Relaxed structures from a DFT study of interstitial Rh in SiC (P63mc)

They can include metastable forms and reference structures, such as a clean host or a free molecule. Learned potentials proposed many of the starting structures, and made any amorphous part.

A periodic cell (C200RhSi200, charge -1), relaxed in HSE06:
401
Lattice="15.3638 0 0 -7.6819 13.3055 0 0 0 20.1123" pbc="T T T"
Si 9.218 0.001 0.001
Si -1.53 2.658 -0.001
Si 4.602 2.658 -0.001
Si 7.681 2.661 -0.001
Si 10.755 2.661 -0.001
Si -3.073 5.322 -0.001
Si -0.005 5.334 0.007
Si 3.077 5.334 0.007
Si 6.145 5.322 -0.001
Si 9.218 5.322 -0.001
Si -4.61 7.984 -0.001
Si -1.538 7.983 0.001
Si 1.536 7.984 0.003
Si 4.61 7.983 0.001
Si 7.682 7.984 -0.001
Si -3.066 10.635 0.007
Si 0 10.644 0.003
Si 3.072 10.644 0.003
Si 6.138 10.635 0.007
Si -6.146 10.652 -0.001
Si -1.525 13.304 0.007
Si 4.597 13.304 0.007
Rh 1.536 0.887 1.273
C 9.218 0 1.887
C 4.642 2.681 1.883
C 7.688 2.662 1.886
C 10.748 2.662 1.886
C 13.793 2.681 1.883
C 6.149 5.328 1.886
C 9.218 5.322 1.886
C 12.286 5.328 1.886
C -0.013 5.358 1.893
C 3.085 5.358 1.893
C -1.537 7.983 1.887
C 1.536 7.989 1.89
C 4.609 7.984 1.887
C 7.679 7.977 1.886
C 10.757 7.977 1.886
C -3.049 10.616 1.893
C 0.004 10.642 1.89
C 3.067 10.642 1.89
C 6.12 10.616 1.893
C 9.218 10.606 1.883
C -1.5 13.298 1.893
C 4.572 13.298 1.893
C 1.536 2.848 1.96
C -4.448 13.212 1.961
C 7.52 13.212 1.96
Si 6.158 1.768 2.515
Si 9.218 1.774 2.513
Si 12.278 1.768 2.515
Si -1.538 4.45 2.515
Si 4.61 4.45 2.515
Si 7.682 4.436 2.513
Si 10.754 4.436 2.513
Si 1.536 4.505 2.54
Si -3.073 7.097 2.513
Si -0.007 7.11 2.518
Si 3.079 7.11 2.518
Si 6.145 7.097 2.513
Si 9.218 7.096 2.513
Si -4.598 9.75 2.515
Si -1.528 9.745 2.518
Si 4.6 9.745 2.518
Si 7.669 9.75 2.515
Si 1.536 9.758 2.517
Si -3.013 12.384 2.54
Si 0.015 12.417 2.518
Si 3.057 12.417 2.518
Si 6.085 12.384 2.54
Si -0.076 1.818 2.58
Si 3.148 1.818 2.58
Si -6.146 12.331 2.58
C -0.01 1.78 4.447
C 3.082 1.78 4.447
C 6.147 1.772 4.412
C 9.218 1.774 4.408
C 12.289 1.772 4.412
C -1.536 4.438 4.412
C 4.608 4.438 4.412
C 7.681 4.435 4.407
C 10.754 4.435 4.407
C 1.536 4.47 4.433
C -3.073 7.097 4.408
C -0.002 7.104 4.412
C 3.074 7.104 4.412
C 6.145 7.097 4.408
C 9.218 7.096 4.407
C -4.607 9.757 4.412
C -1.531 9.752 4.412
C 1.536 9.758 4.411
C 4.603 9.752 4.412
C 7.678 9.757 4.412
C -6.146 12.408 4.447
C -3.043 12.401 4.433
C 0.007 12.416 4.412
C 3.065 12.416 4.412
C 6.115 12.401 4.433
Si 9.218 -0.001 5.031
Si 1.536 2.679 5.024
Si 4.616 2.665 5.044
Si 7.682 2.661 5.028
Si 10.754 2.661 5.028
Si 13.82 2.665 5.044
Si -3.073 5.323 5.028
Si -0.002 5.333 5.038
Si 3.074 5.333 5.038
Si 6.145 5.323 5.028
Si 9.218 5.322 5.026
Si -4.609 7.983 5.028
Si -1.536 7.984 5.031
Si 1.536 7.986 5.03
Si 4.608 7.984 5.031
Si 7.681 7.983 5.028
Si -3.065 10.638 5.038
Si 0.001 10.643 5.03
Si 3.07 10.643 5.03
Si 6.137 10.638 5.038
Si 9.218 10.636 5.044
Si -4.594 13.297 5.024
Si -1.527 13.302 5.038
Si 4.599 13.302 5.038
Si 7.666 13.297 5.024
C 6.151 0.002 6.924
C 9.218 0.002 6.919
C 12.285 0.002 6.924
C 1.536 2.667 6.918
C 4.614 2.665 6.926
C 7.683 2.662 6.916
C 10.753 2.662 6.916
C 13.821 2.665 6.926
C -0.005 5.326 6.924
C 3.077 5.326 6.924
C 6.147 5.323 6.916
C 9.218 5.322 6.914
C 12.289 5.323 6.916
C -1.538 7.983 6.919
C 1.536 7.984 6.918
C 4.61 7.983 6.919
C 7.682 7.982 6.916
C 10.754 7.982 6.916
C -3.072 10.639 6.924
C 0 10.644 6.918
C 3.072 10.644 6.918
C 6.144 10.639 6.924
C 9.218 10.638 6.926
C -4.605 13.303 6.918
C 7.677 13.303 6.918
Si 1.536 0.887 7.535
Si 4.61 0.887 7.545
Si 7.683 0.889 7.547
Si 10.752 0.889 7.547
Si 13.826 0.887 7.545
Si -0.001 3.55 7.545
Si 3.073 3.55 7.545
Si 9.218 3.549 7.543
Si 6.148 3.55 7.547
Si 12.287 3.55 7.547
Si -1.539 6.21 7.547
Si 1.536 6.21 7.545
Si 4.611 6.21 7.547
Si 7.682 6.209 7.543
Si 10.754 6.209 7.543
Si -3.074 8.868 7.547
Si -0.001 8.87 7.544
Si 3.073 8.87 7.544
Si 6.146 8.868 7.547
Si 9.218 8.867 7.547
Si -4.608 11.531 7.545
Si -1.536 11.531 7.545
Si 1.536 11.532 7.544
Si 4.608 11.531 7.545
Si 7.68 11.531 7.545
C 1.536 0.887 9.43
C 4.61 0.888 9.436
C 7.683 0.889 9.437
C 10.752 0.889 9.437
C 13.825 0.888 9.436
C -0.002 3.549 9.436
C 3.074 3.549 9.436
C 6.148 3.55 9.438
C 9.218 3.549 9.435
C 12.288 3.55 9.438
C -1.539 6.21 9.437
C 1.536 6.21 9.437
C 4.611 6.21 9.437
C 7.682 6.209 9.435
C 10.753 6.209 9.435
C -3.074 8.868 9.437
C -0.001 8.87 9.436
C 3.073 8.87 9.436
C 6.146 8.868 9.437
C 9.218 8.867 9.438
C -4.609 11.53 9.436
C -1.536 11.531 9.437
C 1.536 11.532 9.436
C 4.608 11.531 9.437
C 7.681 11.53 9.436
Si 0 0 10.051
Si 3.072 0 10.051
Si 6.147 0.001 10.054
Si 9.218 0.001 10.057
Si 12.289 0.001 10.054
Si -1.538 2.662 10.054
Si 1.536 2.661 10.051
Si 4.61 2.662 10.054
Si 7.683 2.662 10.057
Si 10.753 2.662 10.057
Si -0.002 5.323 10.054
Si 3.074 5.323 10.054
Si 6.147 5.323 10.057
Si 9.218 5.322 10.057
Si 12.289 5.323 10.057
Si -1.538 7.983 10.057
Si 1.536 7.984 10.056
Si 4.61 7.983 10.057
Si 7.682 7.982 10.057
Si 10.754 7.982 10.057
Si -6.146 10.643 10.054
Si -3.073 10.643 10.054
Si 0 10.644 10.056
Si 3.072 10.644 10.056
Si 6.145 10.643 10.054
C 3.074 -0.001 11.934
C 6.148 0.001 11.937
C 9.218 0 11.942
C 12.288 0.001 11.937
C 15.362 -0.001 11.934
C 1.536 2.663 11.934
C 4.611 2.662 11.938
C 7.683 2.662 11.942
C 10.753 2.662 11.942
C 13.825 2.662 11.938
C -3.074 5.323 11.942
C -0.002 5.324 11.937
C 3.074 5.324 11.937
C 6.146 5.323 11.942
C 9.218 5.322 11.943
C -4.61 7.982 11.942
C -1.537 7.983 11.942
C 1.536 7.984 11.941
C 4.609 7.983 11.942
C 7.682 7.982 11.942
C -3.072 10.642 11.937
C 0 10.644 11.941
C 3.072 10.644 11.941
C 6.144 10.642 11.937
C 9.218 10.642 11.938
Si -0.001 1.775 12.561
Si 3.073 1.775 12.561
Si 6.146 1.774 12.568
Si 9.218 1.774 12.571
Si 12.29 1.774 12.568
Si -1.537 4.436 12.568
Si 1.536 4.439 12.561
Si 4.609 4.436 12.568
Si 7.682 4.435 12.572
Si 10.754 4.435 12.572
Si -3.073 7.096 12.572
Si 0 7.097 12.569
Si 3.072 7.097 12.569
Si 6.145 7.097 12.572
Si 9.218 7.096 12.572
Si -4.609 9.757 12.568
Si -1.536 9.757 12.569
Si 1.536 9.758 12.571
Si 4.608 9.757 12.569
Si 7.681 9.757 12.568
Si -6.146 12.417 12.561
Si -3.07 12.417 12.561
Si 0 12.418 12.569
Si 3.072 12.418 12.569
Si 6.142 12.417 12.561
C -0.002 1.775 14.446
C 3.074 1.775 14.446
C 1.536 4.444 14.445
C -6.146 12.417 14.446
C -3.065 12.414 14.445
C 6.137 12.414 14.445
C 6.147 1.773 14.457
C 9.218 1.774 14.462
C 12.289 1.773 14.457
C -1.537 4.437 14.457
C 4.609 4.437 14.457
C 7.682 4.435 14.462
C 10.754 4.435 14.462
C -3.073 7.097 14.462
C 0 7.099 14.459
C 3.072 7.099 14.459
C 6.145 7.097 14.462
C 9.218 7.096 14.462
C -4.608 9.756 14.457
C -1.534 9.756 14.459
C 1.536 9.758 14.462
C 4.606 9.756 14.459
C 7.68 9.756 14.457
C 0.002 12.417 14.459
C 3.07 12.417 14.459
Si 9.218 -0.001 15.083
Si -1.537 2.661 15.074
Si 1.536 2.671 15.059
Si 4.609 2.661 15.074
Si 7.681 2.661 15.084
Si 10.755 2.661 15.084
Si -3.072 5.322 15.084
Si 0.001 5.325 15.077
Si 3.071 5.325 15.077
Si 6.144 5.322 15.084
Si 9.218 5.322 15.085
Si -4.609 7.984 15.084
Si -1.536 7.984 15.083
Si 1.536 7.984 15.084
Si 4.608 7.984 15.083
Si 7.681 7.984 15.084
Si -6.146 10.645 15.074
Si -3.07 10.644 15.077
Si 0 10.644 15.084
Si 3.072 10.644 15.084
Si 6.142 10.644 15.077
Si -4.602 13.301 15.059
Si -1.535 13.303 15.077
Si 4.607 13.303 15.077
Si 7.673 13.301 15.059
C 1.536 2.676 16.926
C -4.597 13.298 16.926
C 7.668 13.298 16.926
C 9.218 -0.001 16.968
C 4.611 2.663 16.955
C 7.682 2.661 16.968
C 10.754 2.661 16.968
C 13.824 2.663 16.955
C -3.073 5.323 16.968
C -0.001 5.327 16.96
C 3.073 5.327 16.96
C 6.145 5.323 16.968
C 9.218 5.322 16.969
C -4.609 7.983 16.968
C -1.536 7.984 16.968
C 1.536 7.984 16.969
C 4.608 7.984 16.968
C 7.681 7.983 16.968
C -3.069 10.642 16.96
C 0 10.644 16.969
C 3.072 10.644 16.969
C 6.141 10.642 16.96
C 9.218 10.642 16.955
C -1.532 13.304 16.96
C 4.604 13.304 16.96
Si 1.536 0.887 17.519
Si 4.611 0.888 17.58
Si 7.682 0.886 17.598
Si 10.754 0.886 17.598
Si 13.825 0.888 17.58
Si -0.002 3.55 17.58
Si 3.074 3.55 17.58
Si 6.144 3.548 17.598
Si 9.218 3.548 17.599
Si 12.292 3.548 17.598
Si -1.536 6.21 17.598
Si 1.536 6.209 17.598
Si 4.608 6.21 17.598
Si 7.681 6.21 17.599
Si 10.755 6.21 17.599
Si -3.072 8.871 17.598
Si 0 8.871 17.6
Si 3.072 8.871 17.6
Si 6.144 8.871 17.598
Si 9.218 8.872 17.598
Si -4.609 11.529 17.58
Si -1.537 11.532 17.598
Si 1.536 11.531 17.6
Si 4.609 11.532 17.598
Si 7.681 11.529 17.58
C 1.536 0.887 19.293
C 4.641 0.892 19.468
C 7.688 0.887 19.488
C 10.748 0.887 19.488
C 13.795 0.892 19.468
C 6.145 3.548 19.489
C 9.218 3.549 19.489
C 12.291 3.548 19.489
C -0.021 3.574 19.468
C 3.093 3.574 19.468
C -1.54 6.215 19.488
C 1.536 6.213 19.491
C 4.612 6.215 19.488
C 7.682 6.209 19.489
C 10.754 6.209 19.489
C -3.07 8.865 19.488
C 0 8.871 19.492
C 3.072 8.871 19.492
C 6.142 8.865 19.488
C 9.218 8.871 19.489
C -4.598 11.501 19.468
C -1.534 11.53 19.491
C 1.536 11.531 19.492
C 4.606 11.53 19.491
C 7.67 11.501 19.468
Si 1.536 2.741 20.051
Si -4.541 13.266 20.051
Si 7.613 13.266 20.051

A periodic cell (C200RhSi200, charge +1, net moment 2 μB), relaxed in DD-r2SCAN (15.1% exact exchange):
401
Lattice="15.3472 0 0 -7.6736 13.291 0 0 0 20.0951" pbc="T T T"
Si 1.534 2.66 -0.002
Si 0 5.316 -0.002
Si 3.068 5.316 -0.002
C 9.208 5.202 1.832
C -2.97 10.691 1.832
C 6.039 10.691 1.832
C 3.076 0.008 1.885
C 6.151 0.012 1.876
C 9.208 0 1.878
C 12.264 0.012 1.876
C 15.339 0.008 1.885
C 7.67 2.642 1.876
C 10.746 2.641 1.876
C -1.536 2.658 1.883
C 1.534 2.66 1.884
C 4.604 2.658 1.883
C 0 5.316 1.884
C 3.068 5.316 1.884
C 6.135 5.307 1.885
C 12.28 5.307 1.885
C -4.562 7.95 1.856
C -1.525 7.978 1.885
C 1.534 7.976 1.883
C 4.594 7.978 1.885
C 7.63 7.95 1.856
C 0.016 10.639 1.876
C 3.053 10.639 1.876
C -6.139 10.683 1.856
Si 9.208 6.881 2.428
Si -4.425 9.851 2.428
Si 7.493 9.851 2.428
Si -0.002 1.78 2.513
Si 3.07 1.78 2.513
Si 6.139 1.772 2.511
Si 9.208 1.765 2.511
Si 12.276 1.772 2.511
Si -1.529 4.426 2.513
Si 1.534 4.431 2.513
Si 4.598 4.426 2.513
Si 7.652 4.391 2.512
Si 10.764 4.391 2.512
Si -3.046 7.075 2.516
Si 0.007 7.087 2.513
Si 3.062 7.087 2.513
Si 6.114 7.075 2.516
Si -1.49 9.749 2.512
Si 1.534 9.748 2.51
Si 4.559 9.749 2.512
Si -6.139 12.433 2.516
Si -3.046 12.444 2.512
Si 0.006 12.409 2.511
Si 3.063 12.409 2.511
Si 6.115 12.444 2.512
Rh 9.208 8.861 3.296
C -0.002 1.777 4.403
C 3.07 1.777 4.403
C 6.138 1.773 4.402
C 9.208 1.77 4.402
C 12.277 1.773 4.402
C -1.532 4.428 4.403
C 1.534 4.431 4.403
C 4.601 4.428 4.403
C 7.67 4.417 4.401
C 10.746 4.417 4.401
C -3.053 7.079 4.407
C 0.003 7.088 4.403
C 3.065 7.088 4.403
C 6.121 7.079 4.407
C 1.534 9.747 4.402
C -1.522 9.751 4.401
C 4.59 9.751 4.401
C -6.139 12.425 4.407
C -3.06 12.415 4.401
C 0.002 12.407 4.402
C 3.066 12.407 4.402
C 6.128 12.415 4.401
C 9.208 7.015 4.46
C -4.541 9.784 4.46
C 7.609 9.784 4.46
Si 3.077 0.011 5.029
Si 6.147 0.007 5.029
Si 9.208 0 5.027
Si 12.269 0.006 5.029
Si 15.338 0.011 5.029
Si 7.672 2.648 5.029
Si 10.744 2.648 5.029
Si -1.536 2.658 5.027
Si 1.534 2.661 5.027
Si 4.604 2.658 5.027
Si 0.001 5.316 5.027
Si 3.067 5.316 5.027
Si 6.133 5.304 5.029
Si 9.208 5.27 5.048
Si 12.282 5.304 5.029
Si -1.522 7.977 5.029
Si 1.534 7.975 5.027
Si 4.59 7.977 5.029
Si 0.009 10.637 5.029
Si 3.06 10.637 5.029
Si -3.029 10.657 5.048
Si 6.098 10.657 5.048
Si -4.549 7.943 5.089
Si 7.618 7.943 5.089
Si -6.139 10.697 5.089
C 3.071 0.002 6.911
C 6.141 0.002 6.911
C 9.208 0 6.91
C 12.275 0.002 6.911
C 15.344 0.001 6.911
C -1.536 2.658 6.909
C 1.534 2.659 6.909
C 4.604 2.658 6.909
C 7.673 2.656 6.911
C 10.742 2.656 6.911
C 0 5.317 6.909
C 3.069 5.317 6.909
C 6.139 5.314 6.911
C 9.208 5.303 6.924
C 12.277 5.314 6.911
C -4.599 7.972 6.942
C -1.533 7.977 6.911
C 1.534 7.975 6.909
C 4.601 7.977 6.911
C 7.667 7.972 6.942
C -6.139 10.64 6.942
C -3.058 10.64 6.924
C 0.002 10.635 6.911
C 3.066 10.635 6.911
C 6.126 10.64 6.924
Si 1.534 0.888 7.54
Si 4.606 0.888 7.542
Si 7.674 0.886 7.542
Si 10.741 0.886 7.542
Si 13.809 0.888 7.542
Si 0 3.545 7.539
Si 3.069 3.545 7.539
Si 6.138 3.541 7.542
Si 9.208 3.534 7.55
Si 12.278 3.541 7.541
Si -1.534 6.202 7.54
Si 1.534 6.203 7.539
Si 4.602 6.202 7.54
Si 0.003 8.862 7.541
Si 3.066 8.862 7.541
Si -1.526 11.525 7.55
Si 1.534 11.521 7.542
Si 4.594 11.525 7.55
Si 7.672 6.19 7.554
Si 10.744 6.19 7.554
Si -3.058 8.867 7.554
Si 6.126 8.867 7.554
Si 9.208 8.861 7.556
Si -4.594 11.527 7.554
Si 7.662 11.527 7.554
C 1.534 0.886 9.428
C 4.604 0.887 9.429
C 7.673 0.886 9.429
C 10.742 0.886 9.429
C 13.811 0.887 9.429
C -0.001 3.545 9.427
C 3.069 3.545 9.427
C 6.138 3.544 9.429
C 9.208 3.541 9.434
C 12.277 3.544 9.429
C -1.535 6.203 9.428
C 1.534 6.203 9.427
C 4.604 6.203 9.428
C 7.673 6.2 9.436
C 10.743 6.2 9.436
C -3.067 8.863 9.436
C 0 8.862 9.429
C 3.068 8.862 9.429
C 6.136 8.863 9.436
C 9.208 8.861 9.437
C -4.602 11.521 9.436
C -1.532 11.521 9.434
C 1.534 11.52 9.429
C 4.6 11.521 9.434
C 7.67 11.521 9.436
Si -1.535 2.659 10.05
Si 1.534 2.659 10.049
Si 4.603 2.659 10.05
Si 0 5.316 10.049
Si 3.068 5.316 10.049
Si 1.534 7.974 10.05
Si -0.001 0.003 10.053
Si 3.07 0.003 10.053
Si 6.139 0.002 10.052
Si 9.208 0 10.051
Si 12.276 0.002 10.052
Si 7.672 2.657 10.052
Si 10.743 2.657 10.052
Si -3.068 5.315 10.053
Si 6.136 5.315 10.053
Si 9.208 5.313 10.056
Si -4.603 7.974 10.055
Si -1.532 7.974 10.053
Si 4.601 7.974 10.053
Si 7.671 7.974 10.055
Si -6.139 10.635 10.055
Si -3.066 10.635 10.056
Si 0.001 10.633 10.052
Si 3.067 10.633 10.052
Si 6.135 10.635 10.056
C 0 0.002 11.934
C 3.069 0.002 11.934
C 6.138 0.001 11.933
C 9.208 0 11.932
C 12.277 0.001 11.933
C -1.534 2.659 11.932
C 1.534 2.659 11.932
C 4.603 2.659 11.932
C 7.672 2.658 11.933
C 10.743 2.658 11.933
C -3.069 5.316 11.934
C 0 5.317 11.932
C 3.069 5.316 11.932
C 6.137 5.316 11.934
C 9.208 5.316 11.936
C -4.604 7.975 11.935
C -1.534 7.974 11.934
C 1.534 7.974 11.932
C 4.603 7.974 11.934
C 7.673 7.975 11.935
C -6.139 10.634 11.935
C -3.069 10.634 11.936
C 0 10.633 11.933
C 3.068 10.633 11.933
C 6.138 10.634 11.936
Si 0 1.774 12.561
Si 3.069 1.774 12.561
Si 6.137 1.773 12.56
Si 9.208 1.772 12.559
Si 12.278 1.773 12.56
Si -1.534 4.43 12.561
Si 1.534 4.431 12.56
Si 4.602 4.43 12.561
Si 7.672 4.43 12.561
Si 10.744 4.43 12.561
Si -3.069 7.088 12.562
Si 0.001 7.088 12.561
Si 3.068 7.088 12.561
Si 6.137 7.088 12.562
Si 9.208 7.088 12.562
Si -4.604 9.747 12.562
Si -1.534 9.746 12.561
Si 1.534 9.746 12.56
Si 4.603 9.746 12.561
Si 7.673 9.747 12.562
Si -6.139 12.407 12.562
Si -3.07 12.407 12.561
Si 0 12.405 12.56
Si 3.069 12.405 12.559
Si 6.138 12.407 12.561
C 0 1.774 14.45
C 6.137 1.773 14.447
C 9.208 1.773 14.448
C 12.279 1.773 14.447
C -1.534 4.431 14.45
C 4.602 4.431 14.45
C 7.672 4.431 14.449
C 10.744 4.431 14.449
C 0 7.088 14.45
C 3.068 7.088 14.45
C -1.535 9.746 14.449
C 1.534 9.745 14.447
C 4.603 9.746 14.449
C -3.07 12.406 14.449
C -0.001 12.405 14.448
C 3.069 12.405 14.448
C 6.139 12.406 14.449
C 3.068 1.774 14.45
C 1.534 4.431 14.451
C -3.069 7.089 14.45
C 6.138 7.088 14.451
C 9.208 7.089 14.451
C -4.605 9.747 14.451
C 7.673 9.747 14.451
C -6.139 12.406 14.451
Si 0 0.002 15.068
Si 3.069 0.002 15.068
Si 6.138 0.002 15.065
Si 9.208 0 15.066
Si 12.277 0.002 15.065
Si -1.534 2.659 15.069
Si 1.534 2.659 15.07
Si 4.603 2.659 15.069
Si 7.672 2.658 15.065
Si 10.744 2.658 15.065
Si -3.068 5.316 15.068
Si 0 5.316 15.07
Si 3.068 5.316 15.07
Si 6.137 5.316 15.068
Si 9.208 5.315 15.066
Si -4.604 7.975 15.068
Si -1.534 7.974 15.068
Si 1.534 7.974 15.069
Si 4.602 7.974 15.068
Si 7.673 7.975 15.068
Si -6.139 10.634 15.068
Si -3.069 10.634 15.066
Si 0.001 10.632 15.065
Si 3.067 10.632 15.065
Si 6.137 10.634 15.066
C 6.139 0.003 16.947
C 9.208 0 16.949
C 12.277 0.003 16.947
C 7.671 2.657 16.947
C 10.745 2.657 16.947
C 0.002 10.632 16.947
C 3.066 10.632 16.947
C 0 0.003 16.952
C 3.069 0.003 16.952
C -1.535 2.659 16.954
C 1.534 2.659 16.955
C 4.603 2.659 16.954
C -3.068 5.316 16.952
C 0 5.317 16.955
C 3.069 5.317 16.955
C 6.137 5.316 16.952
C 9.208 5.314 16.95
C -4.604 7.975 16.954
C -1.533 7.974 16.952
C 1.534 7.974 16.954
C 4.602 7.974 16.952
C 7.672 7.974 16.954
C -6.139 10.634 16.954
C -3.067 10.635 16.95
C 6.136 10.635 16.95
Si 1.534 0.888 17.581
Si 4.604 0.887 17.578
Si 7.674 0.886 17.574
Si 10.742 0.886 17.574
Si 13.811 0.887 17.578
Si 0 3.545 17.582
Si 3.069 3.545 17.582
Si 6.138 3.543 17.578
Si 9.208 3.536 17.566
Si 12.278 3.543 17.578
Si -1.534 6.202 17.581
Si 1.534 6.203 17.582
Si 4.603 6.202 17.581
Si 7.671 6.199 17.572
Si 10.744 6.199 17.572
Si -3.066 8.861 17.572
Si 0.001 8.861 17.578
Si 3.068 8.861 17.578
Si 6.134 8.861 17.572
Si 9.208 8.861 17.575
Si -4.602 11.523 17.572
Si -1.527 11.524 17.566
Si 1.534 11.52 17.574
Si 4.596 11.524 17.566
Si 7.671 11.523 17.572
C 1.534 0.886 19.474
C 4.605 0.887 19.471
C 7.675 0.885 19.465
C 10.741 0.885 19.465
C 13.81 0.887 19.471
C -0.001 3.545 19.474
C 3.069 3.545 19.474
C 6.139 3.543 19.471
C 9.208 3.525 19.452
C 12.277 3.543 19.471
C -1.536 6.203 19.474
C 1.534 6.203 19.474
C 4.604 6.203 19.474
C 7.674 6.195 19.465
C 10.742 6.195 19.465
C -3.064 8.865 19.465
C 0.001 8.862 19.471
C 3.068 8.862 19.471
C 6.132 8.865 19.465
C 9.208 8.861 19.471
C -4.598 11.523 19.465
C -1.519 11.529 19.452
C 1.534 11.521 19.465
C 4.587 11.529 19.452
C 7.666 11.523 19.465
Si 9.208 5.287 20.045
Si -3.044 10.648 20.045
Si 6.113 10.648 20.045
Si -0.003 0.004 20.091
Si 3.071 0.005 20.091
Si 6.144 0.005 20.084
Si 9.208 0 20.086
Si 12.272 0.005 20.084
Si -1.535 2.659 20.092
Si 4.603 2.659 20.092
Si 7.671 2.652 20.084
Si 10.744 2.652 20.084
Si -3.068 5.313 20.091
Si 6.136 5.313 20.091
Si -4.599 7.972 20.069
Si -1.53 7.975 20.09
Si 1.534 7.975 20.092
Si 4.599 7.975 20.091
Si 7.668 7.972 20.069
Si -6.139 10.64 20.069
Si 0.006 10.635 20.084
Si 3.062 10.635 20.084
